Relaxed structures: amorphous Nb0.6Ba0.4O1.9 on 4H-SiC

The learned potential PET-MAD made the insulator by melting and quenching. DFT then relaxed each cell, the stacks only partly.

A periodic stack with two interfaces, and hydrogen caps where the channel is cut (Ba12C120H24Nb18O69Si120), relaxed in r2SCAN:
363
Lattice="9.2284 5.328 0 -9.2284 5.328 0 0 0 47.4563" pbc="T T T"
Si -1.543 2.671 0.006
Si -3.046 5.313 0.003
Si -0.001 5.33 0.014
Si 3.088 5.33 0.018
Si 1.532 7.978 -0.002
Si 1.559 2.646 0.073
Si -1.535 8.005 0.059
Si 4.599 7.985 0.07
C -3.078 1.778 0.635
C -0.008 1.777 0.623
C -4.594 4.445 0.602
C -1.524 4.436 0.63
C 1.541 4.443 0.62
C 4.629 4.45 0.59
C 7.694 4.45 0.617
C -6.136 7.098 0.628
C -3.073 7.092 0.59
C -0.002 7.106 0.642
C 3.068 7.106 0.642
C 1.535 9.761 0.585
Si -0.003 1.773 2.517
Si -4.609 4.446 2.507
Si -1.536 4.438 2.522
Si 1.539 4.441 2.518
Si 4.617 4.441 2.494
Si 7.691 4.441 2.515
Si -6.145 7.101 2.501
Si -3.08 7.097 2.502
Si 0 7.105 2.525
Si 3.075 7.104 2.526
Si 6.152 7.102 2.521
Si 1.536 9.767 2.493
C -1.538 0.888 3.142
C 1.538 0.888 3.142
C -6.152 3.552 3.142
C -3.076 3.552 3.142
C 0 3.552 3.142
C 3.076 3.552 3.142
C 6.152 3.552 3.142
C -4.614 6.216 3.142
C -1.538 6.216 3.142
C 1.538 6.216 3.142
C 4.614 6.216 3.142
C 0 8.88 3.142
Si -1.538 0.888 5.036
Si 1.538 0.888 5.036
Si -6.152 3.552 5.036
Si -3.076 3.552 5.036
Si 0 3.552 5.036
Si 3.076 3.552 5.036
Si 6.152 3.552 5.036
Si -4.614 6.216 5.036
Si -1.538 6.216 5.036
Si 1.538 6.216 5.036
Si 4.614 6.216 5.036
Si 0 8.88 5.036
C -3.076 1.776 5.666
C 0 1.776 5.666
C 3.076 1.776 5.666
C -7.69 4.44 5.666
C -4.614 4.44 5.666
C -1.538 4.44 5.666
C 1.538 4.44 5.666
C 4.614 4.44 5.666
C 7.69 4.44 5.666
C -3.076 7.104 5.666
C 0 7.104 5.666
C 3.076 7.104 5.666
Si -3.076 1.776 7.554
Si 0 1.776 7.554
Si 3.076 1.776 7.554
Si -7.69 4.44 7.554
Si -4.614 4.44 7.554
Si -1.538 4.44 7.554
Si 1.538 4.44 7.554
Si 4.614 4.44 7.554
Si 7.69 4.44 7.554
Si -3.076 7.104 7.554
Si 0 7.104 7.554
Si 3.076 7.104 7.554
C 0 0 8.178
C -4.614 2.664 8.178
C -1.538 2.664 8.178
C 1.538 2.664 8.178
C 4.614 2.664 8.178
C -6.152 5.328 8.178
C -3.076 5.328 8.178
C 0 5.328 8.178
C 3.076 5.328 8.178
C 6.152 5.328 8.178
C -1.538 7.992 8.178
C 1.538 7.992 8.178
Si 0 0 10.071
Si -4.614 2.664 10.071
Si -1.538 2.664 10.071
Si 1.538 2.664 10.071
Si 4.614 2.664 10.071
Si -6.152 5.328 10.071
Si -3.076 5.328 10.071
Si 0 5.328 10.071
Si 3.076 5.328 10.071
Si 6.152 5.328 10.071
Si -1.538 7.992 10.071
Si 1.538 7.992 10.071
C -3.076 1.776 10.702
C 0 1.776 10.702
C 3.076 1.776 10.702
C -7.69 4.44 10.702
C -4.614 4.44 10.702
C -1.538 4.44 10.702
C 1.538 4.44 10.702
C 4.614 4.44 10.702
C 7.69 4.44 10.702
C -3.076 7.104 10.702
C 0 7.104 10.702
C 3.076 7.104 10.702
H -3.076 1.776 11.772
H 0 1.776 11.772
H 3.076 1.776 11.772
H -7.69 4.44 11.772
H -4.614 4.44 11.772
H -1.538 4.44 11.772
H 1.538 4.44 11.772
H 4.614 4.44 11.772
H 7.69 4.44 11.772
H -3.076 7.104 11.772
H 0 7.104 11.772
H 3.076 7.104 11.772
H -3.076 1.776 15.632
H 0 1.776 15.632
H 3.076 1.776 15.632
H -7.69 4.44 15.632
H -4.614 4.44 15.632
H -1.538 4.44 15.632
H 1.538 4.44 15.632
H 4.614 4.44 15.632
H 7.69 4.44 15.632
H -3.076 7.104 15.632
H 0 7.104 15.632
H 3.076 7.104 15.632
C -3.076 1.776 16.702
C 0 1.776 16.702
C 3.076 1.776 16.702
C -7.69 4.44 16.702
C -4.614 4.44 16.702
C -1.538 4.44 16.702
C 1.538 4.44 16.702
C 4.614 4.44 16.702
C 7.69 4.44 16.702
C -3.076 7.104 16.702
C 0 7.104 16.702
C 3.076 7.104 16.702
Si 0 0 17.333
Si -4.614 2.664 17.333
Si -1.538 2.664 17.333
Si 1.538 2.664 17.333
Si 4.614 2.664 17.333
Si -6.152 5.328 17.333
Si -3.076 5.328 17.333
Si 0 5.328 17.333
Si 3.076 5.328 17.333
Si 6.152 5.328 17.333
Si -1.538 7.992 17.333
Si 1.538 7.992 17.333
C 0 0 19.227
C -4.614 2.664 19.227
C -1.538 2.664 19.227
C 1.538 2.664 19.227
C 4.614 2.664 19.227
C -6.152 5.328 19.227
C -3.076 5.328 19.227
C 0 5.328 19.227
C 3.076 5.328 19.227
C 6.152 5.328 19.227
C -1.538 7.992 19.227
C 1.538 7.992 19.227
Si -3.076 1.776 19.85
Si 0 1.776 19.85
Si 3.076 1.776 19.85
Si -7.69 4.44 19.85
Si -4.614 4.44 19.85
Si -1.538 4.44 19.85
Si 1.538 4.44 19.85
Si 4.614 4.44 19.85
Si 7.69 4.44 19.85
Si -3.076 7.104 19.85
Si 0 7.104 19.85
Si 3.076 7.104 19.85
C -3.076 1.776 21.738
C 0 1.776 21.738
C 3.076 1.776 21.738
C -7.69 4.44 21.738
C -4.614 4.44 21.738
C -1.538 4.44 21.738
C 1.538 4.44 21.738
C 4.614 4.44 21.738
C 7.69 4.44 21.738
C -3.076 7.104 21.738
C 0 7.104 21.738
C 3.076 7.104 21.738
Si -1.538 0.888 22.369
Si 1.538 0.888 22.369
Si -6.152 3.552 22.369
Si -3.076 3.552 22.369
Si 0 3.552 22.369
Si 3.076 3.552 22.369
Si 6.152 3.552 22.369
Si -4.614 6.216 22.369
Si -1.538 6.216 22.369
Si 1.538 6.216 22.369
Si 4.614 6.216 22.369
Si 0 8.88 22.369
C -1.538 0.888 24.262
C 1.538 0.888 24.262
C -6.152 3.552 24.262
C -3.076 3.552 24.262
C 0 3.552 24.262
C 3.076 3.552 24.262
C 6.152 3.552 24.262
C -4.614 6.216 24.262
C -1.538 6.216 24.262
C 1.538 6.216 24.262
C 4.614 6.216 24.262
C 0 8.88 24.262
Si -3.08 1.787 24.92
Si 0 1.773 24.888
Si -4.614 4.433 24.925
Si -1.541 4.439 24.896
Si 1.538 4.437 24.881
Si 4.617 4.442 24.88
Si 7.691 4.441 24.887
Si -6.149 7.099 24.871
Si -3.076 7.103 24.894
Si -0.004 7.098 24.894
Si 3.072 7.103 24.922
Si 1.539 9.762 24.886
C -6.147 7.092 26.742
C -3.084 1.797 26.841
C 0.002 1.765 26.784
C -4.621 4.428 26.824
C -1.542 4.44 26.763
C 1.54 4.423 26.761
C 4.625 4.444 26.76
C 7.692 4.445 26.785
C -3.079 7.112 26.783
C -0.018 7.087 26.792
C 3.052 7.086 26.844
C 1.533 9.751 26.768
Si 1.555 2.646 27.336
Si -1.525 2.688 27.418
Si -6.157 5.319 27.383
Si -0.008 5.299 27.393
Si 3.076 5.29 27.401
Si 6.154 5.341 27.362
Si -4.616 7.986 27.352
Si -1.554 7.988 27.386
Si 1.504 7.982 27.411
Si 0.009 10.647 27.388
Si -3.072 5.335 27.465
Si 4.576 7.99 27.555
O 1.615 2.603 29.016
O 4.462 2.734 28.991
O 3.095 5.073 29.035
O 0.055 5.17 29.032
O 6.178 5.322 29.03
O -6.343 5.398 29.019
O -3.019 5.41 29.041
O -1.457 8.096 29.043
O -1.346 2.783 29.052
O 1.292 8.024 29.076
O 0.094 10.597 29.056
O 4.445 7.942 29.162
Nb 3.229 3.458 30.268
Nb -0.112 3.689 30.278
Nb -7.635 6.043 30.328
Nb -0.134 8.663 30.282
Ba -3.836 4.263 30.925
Nb 6.151 5.269 30.874
Ba 2.7 6.84 31.023
O 0.248 1.847 31.126
O 1.669 4.222 31.1
O 3.005 1.753 31.16
O 1.33 9.804 31.25
O 4.515 4.416 31.378
O -1.522 9.725 31.445
O -1.207 4.142 31.596
O 6.067 6.901 31.574
O -0.001 7.439 31.577
O 3.588 8.582 32.978
Ba -1.159 1.998 33.316
O -2.611 4.016 33.934
O 6.14 4.982 33.885
Ba -1.392 8.228 33.868
O 3.018 6.168 34.093
Nb 3.116 8.166 34.634
O 1.312 8.69 34.731
Nb 4.656 5.501 34.843
O -3.28 6.601 35.129
Nb -3.399 4.806 35.311
O -5.257 4.437 35.502
O 4.947 7.204 35.582
O 0.125 2.366 35.775
O 4.138 4.312 36.109
O -0.554 9.972 36.134
O -0.367 7.051 36.344
Ba 1.351 4.854 36.669
Nb 0.69 8.43 36.728
O 2.392 7.558 36.753
Nb -0.046 0.976 36.965
O -2.661 4.333 37.035
Ba -5.167 7.06 37.286
O -7.583 5.776 37.537
O -1.134 1.443 38.348
Ba 4.626 7.651 38.321
O 2.517 3.358 38.423
O 0.662 8.832 38.62
Nb -2.091 5.155 38.701
O -0.28 5.384 38.803
O -5.473 4.753 39.026
O -3.048 6.667 39.031
Nb -7.262 4.789 39.531
O 3.084 5.926 39.735
O -2.587 3.991 40.023
Nb 2.802 4.115 40.1
O 1.632 1.054 40.329
Ba -0.61 2.316 40.793
Ba 0.815 6.817 40.9
O 1.213 4.116 41.036
O 4.195 3.356 41.051
O 2.026 9.079 41.056
Ba -4.48 6.116 41.346
O 2.958 1.709 43.309
O 2.569 7.044 43.328
O -4.281 4.293 43.401
O 7.575 4.798 43.351
O -2.765 6.936 43.353
O 0.015 1.759 43.486
O -2.75 2.025 43.597
O -0.082 6.571 43.573
Ba 4.928 3.993 43.744
O 1.853 4.406 43.682
Ba -7.149 4.341 43.822
Nb 1.605 2.607 44.049
Nb 7.758 6.078 44.549
Nb 1.691 6.19 44.611
Nb -3.416 3.408 44.675
Nb -1.625 6.552 44.665
O -2.839 5.199 45.721
O -0.1 0.076 45.786
O -1.676 2.678 45.81
O 4.652 2.719 45.777
O -6.137 5.262 45.798
O -0.056 5.442 45.817
O 3.011 5.434 45.831
O 6.334 5.441 45.782
O 1.521 7.782 45.803
O -1.53 7.992 45.831
O 4.585 7.984 45.846
O 1.521 2.613 45.893
Si 0.009 0.007 47.443
Si 4.608 2.665 47.359
Si -6.145 5.332 47.375
Si 6.165 5.342 47.436

A periodic stack with two interfaces, and hydrogen caps where the channel is cut (Ba12C120H24Nb18O69Si120), relaxed in r2SCAN:
363
Lattice="9.2284 5.328 0 -9.2284 5.328 0 0 0 47.9032" pbc="T T T"
Si -6.13 5.293 -0.001
Si 6.158 5.299 -0.002
Si -4.602 7.985 0.034
Si -1.54 7.984 0.009
Si 1.53 7.978 0.041
Si 4.613 7.99 0.033
Si 0 10.644 0.04
Si 3.077 5.315 0.106
C -0.011 1.773 0.561
C -4.609 4.425 0.645
C -1.527 4.441 0.572
C 1.536 4.423 0.635
C 4.614 4.432 0.646
C -6.143 7.08 0.586
C -3.066 7.11 0.634
C -0.004 7.095 0.612
C 3.07 7.105 0.646
C 6.155 7.093 0.57
C -1.532 9.755 0.64
C 1.545 9.756 0.625
Si -3.071 1.776 2.487
Si -0.006 1.778 2.478
Si -7.687 4.438 2.522
Si -4.612 4.438 2.518
Si -1.534 4.437 2.48
Si 1.533 4.432 2.517
Si 4.615 4.437 2.529
Si -6.15 7.097 2.497
Si -3.072 7.104 2.515
Si -0.004 7.101 2.518
Si 3.074 7.107 2.534
Si -1.538 9.765 2.522
C -1.538 0.888 3.142
C 1.538 0.888 3.142
C -6.152 3.552 3.142
C -3.076 3.552 3.142
C 0 3.552 3.142
C 3.076 3.552 3.142
C 6.152 3.552 3.142
C -4.614 6.216 3.142
C -1.538 6.216 3.142
C 1.538 6.216 3.142
C 4.614 6.216 3.142
C 0 8.88 3.142
Si -1.538 0.888 5.036
Si 1.538 0.888 5.036
Si -6.152 3.552 5.036
Si -3.076 3.552 5.036
Si 0 3.552 5.036
Si 3.076 3.552 5.036
Si 6.152 3.552 5.036
Si -4.614 6.216 5.036
Si -1.538 6.216 5.036
Si 1.538 6.216 5.036
Si 4.614 6.216 5.036
Si 0 8.88 5.036
C -3.076 1.776 5.666
C 0 1.776 5.666
C 3.076 1.776 5.666
C -7.69 4.44 5.666
C -4.614 4.44 5.666
C -1.538 4.44 5.666
C 1.538 4.44 5.666
C 4.614 4.44 5.666
C 7.69 4.44 5.666
C -3.076 7.104 5.666
C 0 7.104 5.666
C 3.076 7.104 5.666
Si -3.076 1.776 7.554
Si 0 1.776 7.554
Si 3.076 1.776 7.554
Si -7.69 4.44 7.554
Si -4.614 4.44 7.554
Si -1.538 4.44 7.554
Si 1.538 4.44 7.554
Si 4.614 4.44 7.554
Si 7.69 4.44 7.554
Si -3.076 7.104 7.554
Si 0 7.104 7.554
Si 3.076 7.104 7.554
C 0 0 8.178
C -4.614 2.664 8.178
C -1.538 2.664 8.178
C 1.538 2.664 8.178
C 4.614 2.664 8.178
C -6.152 5.328 8.178
C -3.076 5.328 8.178
C 0 5.328 8.178
C 3.076 5.328 8.178
C 6.152 5.328 8.178
C -1.538 7.992 8.178
C 1.538 7.992 8.178
Si 0 0 10.071
Si -4.614 2.664 10.071
Si -1.538 2.664 10.071
Si 1.538 2.664 10.071
Si 4.614 2.664 10.071
Si -6.152 5.328 10.071
Si -3.076 5.328 10.071
Si 0 5.328 10.071
Si 3.076 5.328 10.071
Si 6.152 5.328 10.071
Si -1.538 7.992 10.071
Si 1.538 7.992 10.071
C -3.076 1.776 10.702
C 0 1.776 10.702
C 3.076 1.776 10.702
C -7.69 4.44 10.702
C -4.614 4.44 10.702
C -1.538 4.44 10.702
C 1.538 4.44 10.702
C 4.614 4.44 10.702
C 7.69 4.44 10.702
C -3.076 7.104 10.702
C 0 7.104 10.702
C 3.076 7.104 10.702
H -3.076 1.776 11.772
H 0 1.776 11.772
H 3.076 1.776 11.772
H -7.69 4.44 11.772
H -4.614 4.44 11.772
H -1.538 4.44 11.772
H 1.538 4.44 11.772
H 4.614 4.44 11.772
H 7.69 4.44 11.772
H -3.076 7.104 11.772
H 0 7.104 11.772
H 3.076 7.104 11.772
H -3.076 1.776 15.632
H 0 1.776 15.632
H 3.076 1.776 15.632
H -7.69 4.44 15.632
H -4.614 4.44 15.632
H -1.538 4.44 15.632
H 1.538 4.44 15.632
H 4.614 4.44 15.632
H 7.69 4.44 15.632
H -3.076 7.104 15.632
H 0 7.104 15.632
H 3.076 7.104 15.632
C -3.076 1.776 16.702
C 0 1.776 16.702
C 3.076 1.776 16.702
C -7.69 4.44 16.702
C -4.614 4.44 16.702
C -1.538 4.44 16.702
C 1.538 4.44 16.702
C 4.614 4.44 16.702
C 7.69 4.44 16.702
C -3.076 7.104 16.702
C 0 7.104 16.702
C 3.076 7.104 16.702
Si 0 0 17.333
Si -4.614 2.664 17.333
Si -1.538 2.664 17.333
Si 1.538 2.664 17.333
Si 4.614 2.664 17.333
Si -6.152 5.328 17.333
Si -3.076 5.328 17.333
Si 0 5.328 17.333
Si 3.076 5.328 17.333
Si 6.152 5.328 17.333
Si -1.538 7.992 17.333
Si 1.538 7.992 17.333
C 0 0 19.227
C -4.614 2.664 19.227
C -1.538 2.664 19.227
C 1.538 2.664 19.227
C 4.614 2.664 19.227
C -6.152 5.328 19.227
C -3.076 5.328 19.227
C 0 5.328 19.227
C 3.076 5.328 19.227
C 6.152 5.328 19.227
C -1.538 7.992 19.227
C 1.538 7.992 19.227
Si -3.076 1.776 19.85
Si 0 1.776 19.85
Si 3.076 1.776 19.85
Si -7.69 4.44 19.85
Si -4.614 4.44 19.85
Si -1.538 4.44 19.85
Si 1.538 4.44 19.85
Si 4.614 4.44 19.85
Si 7.69 4.44 19.85
Si -3.076 7.104 19.85
Si 0 7.104 19.85
Si 3.076 7.104 19.85
C -3.076 1.776 21.738
C 0 1.776 21.738
C 3.076 1.776 21.738
C -7.69 4.44 21.738
C -4.614 4.44 21.738
C -1.538 4.44 21.738
C 1.538 4.44 21.738
C 4.614 4.44 21.738
C 7.69 4.44 21.738
C -3.076 7.104 21.738
C 0 7.104 21.738
C 3.076 7.104 21.738
Si -1.538 0.888 22.369
Si 1.538 0.888 22.369
Si -6.152 3.552 22.369
Si -3.076 3.552 22.369
Si 0 3.552 22.369
Si 3.076 3.552 22.369
Si 6.152 3.552 22.369
Si -4.614 6.216 22.369
Si -1.538 6.216 22.369
Si 1.538 6.216 22.369
Si 4.614 6.216 22.369
Si 0 8.88 22.369
C -1.538 0.888 24.262
C 1.538 0.888 24.262
C -6.152 3.552 24.262
C -3.076 3.552 24.262
C 0 3.552 24.262
C 3.076 3.552 24.262
C 6.152 3.552 24.262
C -4.614 6.216 24.262
C -1.538 6.216 24.262
C 1.538 6.216 24.262
C 4.614 6.216 24.262
C 0 8.88 24.262
Si 3.082 1.784 24.849
Si -0.003 1.776 24.88
Si -4.613 4.438 24.862
Si -1.549 4.434 24.891
Si 1.546 4.447 24.883
Si 4.604 4.444 24.93
Si -3.072 7.108 24.904
Si 0.017 7.098 24.944
Si 3.074 7.109 24.925
Si 6.15 7.098 24.907
Si -1.546 9.761 24.925
Si 1.537 9.763 24.86
C 3.094 1.794 26.715
C 1.551 4.442 26.746
C -7.694 4.46 26.719
C -4.619 4.455 26.721
C 0.004 1.78 26.772
C -1.577 4.418 26.799
C -3.066 7.111 26.816
C 3.079 7.14 26.815
C 6.141 7.091 26.792
C -1.555 9.748 26.84
C 4.576 4.451 26.858
C 0.046 7.075 26.901
Si -6.155 5.346 27.243
Si 1.574 2.678 27.308
Si 0 10.644 27.35
Si -1.566 2.622 27.394
Si -4.607 2.702 27.446
Si 4.607 2.67 27.385
Si 0.002 5.226 27.411
Si -3.111 5.322 27.361
Si 6.116 5.335 27.497
Si 3.02 5.385 27.525
Si -1.505 7.953 27.526
Si 1.594 8.078 27.492
O -6.147 5.47 28.898
O 1.655 2.678 28.967
O -4.548 2.886 29.022
O -0.033 4.777 29
O 0.117 10.587 28.99
O -1.46 2.517 29.079
O -3.334 5.356 29.059
O 6.026 5.367 29.112
O 2.822 5.542 29.123
O -4.699 7.773 29.087
O -1.445 7.826 29.141
O 1.679 8.453 29.132
Nb 0.116 2.927 30.037
Nb -4.619 6.196 30.082
Nb -7.684 4.935 30.317
Ba 0.675 6.501 30.589
Ba 4.421 6.685 30.753
Ba -1.866 9.549 30.771
O 0.607 1.266 31.008
O -5.986 5.448 31.245
O 0.006 3.955 31.55
O 0.8 9.15 31.576
O -3.545 6.843 31.658
O 2.289 5.676 32.9
O -3.057 3.581 33.118
O 5.013 5.598 33.309
O -1.944 8.44 33.355
Nb -3.347 7.335 33.486
O 3.366 8.41 33.598
Ba -0.528 3.149 33.835
O 4.337 3.099 33.909
O -5.037 5.876 33.877
Nb 3.49 5.115 34.087
O 1.222 1.003 34.174
Nb -4.448 4.01 34.151
Ba 0.851 8.873 34.237
Nb 2.789 1.769 34.638
O 2.105 3.558 34.924
O -2.648 6.245 34.908
O 3.323 6.133 35.788
O -4.091 3.254 35.901
O -0.035 6.888 36.027
O -6.071 6.498 36.324
O -1.427 4.075 36.398
Nb -1.683 6.452 36.679
O 2.368 9.078 36.659
Nb 3.419 7.635 37.042
Ba 1.342 4.626 37.405
O -2.263 7.984 37.429
Nb -2.868 3.739 37.583
O -3.4 5.454 37.724
O 0.464 0.342 37.973
Nb -7.019 6.098 38.02
O -4.341 2.591 38.299
O 2.355 6.891 38.327
O -0.779 5.871 38.458
O 2.422 2.517 38.565
Ba 0.222 8.522 38.698
O -1.874 3.543 39.209
O -6.112 5.179 39.311
Ba -4.309 7.508 39.589
Nb -1.508 5.222 40.235
O -0.933 7.158 40.722
O -3.216 5.431 40.796
Ba -5.288 3.249 40.921
O 3.91 3.667 41.422
O 1.238 8.51 41.352
O 2.143 6.02 41.483
O -0.438 4.882 41.693
Nb 0.562 6.953 41.928
O 4.902 6.373 42.001
Nb 3.659 5.118 42.431
O -4.71 4.07 43.73
O 2.015 4.619 43.8
O 0.232 7.093 43.874
O -3.322 7.301 43.911
O 4.764 4.49 44.004
O -1.5 9.552 44.07
O 2.971 7.129 44.166
O 1.584 9.614 44.151
Ba -1.909 5.108 44.395
Ba 2.881 1.881 44.45
Ba 6.222 6.824 44.467
Nb -5.906 3.59 44.981
Nb -3.227 8.728 44.976
Nb 0.008 9.036 45.011
Nb 1.744 5.897 45.09
O -1.633 2.734 46.14
O 1.6 2.674 46.232
O -6.128 5.109 46.239
O 0.21 5.431 46.216
O 1.491 7.939 46.242
O -1.495 8.053 46.214
O 6.175 5.111 46.282
O -3.199 5.413 46.291
O 3.006 5.405 46.349
O 4.469 8.023 46.273
O -4.495 8.052 46.282
O 0.019 10.405 46.284
Si -1.546 2.679 47.748
Si 1.542 2.649 47.823
Si -3.088 5.332 47.866
Si 0.019 5.316 47.894
